Relaxed point defects in HfSiO4 (I41/a)

Each is one defect in a periodic cell, named by the atoms that it adds and removes. Nearby atoms may have rearranged, and its site needn't be the most stable one. Unless it was free, the lattice is the bulk crystal's, which may come from another functional.

P in place of one Si atom (Hf18O72PSi17, charge -1), loosely relaxed in r2SCAN:
108
Lattice="0 0 -10.4594 -7.0802 -7.0802 -5.2297 -7.0802 7.0802 -5.2297" pbc="T T T"
O -10.21 -2.39 -17.81
O -13.407 0.063 -17.757
O -10.173 2.322 -17.818
Si -9.384 -1.197 -17.024
Si -9.427 3.558 -17.007
Hf -11.743 1.134 -16.939
O -8.176 -1.95 -16.198
O -10.555 -0.446 -16.179
O -8.182 2.812 -16.209
O -8.184 -4.302 -15.157
O -10.636 -2.831 -15.216
O -8.171 0.437 -15.19
O -10.556 1.997 -15.224
O -8.211 5.16 -15.199
O -12.477 0.426 -15.069
Hf -7.077 -5.898 -14.351
Si -9.425 -3.553 -14.372
Hf -11.736 -1.204 -14.373
Hf -7.07 -1.189 -14.39
Si -9.406 1.18 -14.381
Hf -7.084 3.556 -14.39
O -5.471 -4.768 -13.58
O -8.68 -2.311 -13.574
O -5.482 -0.043 -13.563
O -8.666 2.411 -13.557
O -5.47 4.677 -13.576
O -10.136 -0.04 -13.546
O -11.019 -2.321 -12.573
O -6.322 -2.302 -12.584
O -7.812 -0.056 -12.567
O -3.084 -0.034 -12.605
O -11.082 2.402 -12.611
O -6.337 2.425 -12.565
O -7.835 4.673 -12.586
O -7.833 -4.777 -12.521
O -12.515 -0.102 -12.522
Si -7.052 -3.537 -11.762
Hf -9.428 -1.172 -11.764
Hf -4.707 -1.172 -11.776
Si -11.798 1.166 -11.775
Si -7.078 1.186 -11.766
Si -2.36 1.199 -11.771
Hf -9.449 3.54 -11.781
Hf -4.724 3.544 -11.755
Si -7.102 5.906 -11.761
O -5.766 -4.253 -10.997
O -3.574 -2.757 -10.98
O -5.846 0.435 -10.957
O -1.124 0.439 -10.982
O -10.55 0.458 -10.952
O -8.312 1.933 -10.957
O -5.863 5.159 -10.955
O -8.291 -2.797 -10.945
O -3.61 1.904 -10.948
O -10.595 -1.884 -9.984
O -5.85 -1.932 -9.97
O -8.31 -0.427 -9.966
O -3.59 -0.429 -9.966
O -10.566 2.797 -9.97
O -5.842 2.798 -9.964
O -8.306 4.297 -9.971
O -13.047 -0.409 -9.933
O -8.717 -5.143 -9.789
P -7.14 -5.866 -9.497
Hf -4.735 -3.577 -9.182
Si -7.077 -1.179 -9.157
Si -2.362 -1.181 -9.152
Hf -9.438 1.193 -9.155
Hf -4.718 1.179 -9.157
Si -7.075 3.552 -9.155
Hf -9.501 -3.485 -9.125
Si -11.811 -1.158 -9.143
O -6.435 -4.705 -8.465
O -3.113 -2.424 -8.357
O -6.321 0.055 -8.358
O -7.825 2.313 -8.358
O -7.84 -2.383 -8.327
O -11.047 0.06 -8.328
O -1.609 0.053 -8.348
O -3.103 2.303 -8.328
O -6.322 4.763 -8.332
O -5.48 -2.429 -7.37
O -3.98 0.046 -7.356
O -8.66 0.053 -7.368
O -5.481 2.318 -7.36
O -8.68 4.796 -7.368
O -8.73 -4.6 -7.276
Hf -7.082 -3.568 -6.557
Si -4.732 -1.193 -6.552
Si -4.752 3.566 -6.554
Hf -7.067 5.933 -6.564
Hf -7.074 1.189 -6.546
Hf -2.411 1.218 -6.499
O -5.953 -5.155 -5.753
O -3.506 -1.954 -5.752
O -1.313 -0.461 -5.766
O -5.967 -0.44 -5.749
O -3.568 2.811 -5.714
O -5.968 4.317 -5.735
O -3.579 0.384 -4.762
O -5.94 -2.79 -4.74
O -5.969 1.938 -4.731
Si -4.715 -3.536 -3.921
Hf -2.346 -1.152 -3.949
Si -4.739 1.19 -3.919
O -0.68 0.01 -3.226
O -3.964 -2.293 -3.126
O -4.011 2.412 -3.084

P in place of one Si atom (Hf18O72PSi17, atomic moments summing to 0.7 μB), loosely relaxed in r2SCAN:
108
Lattice="0 0 -10.4594 -7.0802 -7.0802 -5.2297 -7.0802 7.0802 -5.2297" pbc="T T T"
O -10.203 -2.388 -17.807
O -13.401 0.064 -17.774
O -10.179 2.327 -17.823
Si -9.422 -1.177 -17
Hf -11.763 1.169 -16.985
Si -9.425 3.562 -17.014
O -8.201 -1.936 -16.188
O -10.632 -0.432 -16.176
O -8.196 2.807 -16.204
O -8.194 -4.295 -15.171
O -10.647 -2.811 -15.201
O -8.192 0.436 -15.194
O -10.625 1.955 -15.214
O -8.205 5.156 -15.197
O -12.717 0.417 -15.088
Hf -7.077 -5.897 -14.365
Si -9.429 -3.547 -14.369
Hf -11.761 -1.212 -14.36
Hf -7.072 -1.178 -14.386
Si -9.428 1.179 -14.384
Hf -7.085 3.546 -14.386
O -5.467 -4.765 -13.577
O -8.679 -2.31 -13.567
O -10.166 -0.049 -13.562
O -5.467 -0.043 -13.569
O -8.685 2.411 -13.568
O -5.475 4.678 -13.569
O -11.032 -2.322 -12.577
O -6.316 -2.303 -12.579
O -7.82 -0.051 -12.575
O -3.074 -0.036 -12.61
O -11.081 2.406 -12.609
O -6.334 2.421 -12.574
O -7.839 4.674 -12.58
O -7.834 -4.774 -12.544
O -12.521 -0.094 -12.53
Si -7.071 -3.53 -11.77
Hf -9.432 -1.171 -11.763
Hf -4.705 -1.165 -11.779
Si -11.8 1.174 -11.77
Si -7.077 1.185 -11.769
Si -2.354 1.196 -11.77
Hf -9.448 3.536 -11.78
Hf -4.722 3.543 -11.761
Si -7.084 5.9 -11.77
O -5.827 -4.286 -10.973
O -8.3 -2.785 -10.951
O -3.586 -2.778 -10.977
O -5.847 0.433 -10.959
O -1.117 0.436 -10.98
O -10.553 0.454 -10.955
O -8.309 1.935 -10.959
O -3.603 1.914 -10.955
O -5.855 5.154 -10.952
O -10.585 -1.9 -9.971
O -5.843 -1.931 -9.968
O -8.309 -0.429 -9.962
O -3.583 -0.428 -9.976
O -10.57 2.799 -9.976
O -5.843 2.798 -9.962
O -8.31 4.3 -9.969
O -8.513 -5.129 -9.853
O -13.038 -0.416 -9.942
P -7.079 -5.895 -9.37
Hf -4.713 -3.552 -9.183
Si -7.075 -1.18 -9.158
Si -2.357 -1.178 -9.156
Hf -9.436 1.19 -9.159
Hf -4.719 1.179 -9.159
Si -7.078 3.55 -9.158
Hf -9.474 -3.498 -9.13
Si -11.805 -1.165 -9.14
O -6.403 -4.75 -8.453
O -3.113 -2.417 -8.36
O -6.325 0.052 -8.351
O -7.827 2.316 -8.352
O -7.822 -2.404 -8.335
O -11.047 0.065 -8.335
O -1.606 0.053 -8.347
O -3.106 2.303 -8.335
O -6.331 4.772 -8.334
O -5.475 -2.438 -7.363
O -3.976 0.043 -7.362
O -8.681 0.057 -7.353
O -5.473 2.313 -7.352
O -8.681 4.807 -7.362
O -8.714 -4.615 -7.298
Si -4.73 -1.193 -6.555
Hf -7.097 -3.544 -6.534
Hf -7.078 1.186 -6.542
Hf -2.391 1.201 -6.527
Si -4.731 3.547 -6.54
Hf -7.056 5.914 -6.536
O -5.958 -5.148 -5.75
O -3.49 -1.933 -5.748
O -5.959 -0.438 -5.744
O -1.249 -0.425 -5.744
O -3.521 2.802 -5.716
O -5.955 4.303 -5.727
O -3.526 0.416 -4.754
O -5.948 -2.785 -4.737
O -5.958 1.935 -4.734
Hf -2.36 -1.164 -3.953
Si -4.716 -3.534 -3.927
Si -4.725 1.191 -3.925
O -0.672 0.038 -3.224
O -3.96 -2.294 -3.13
O -3.987 2.417 -3.1
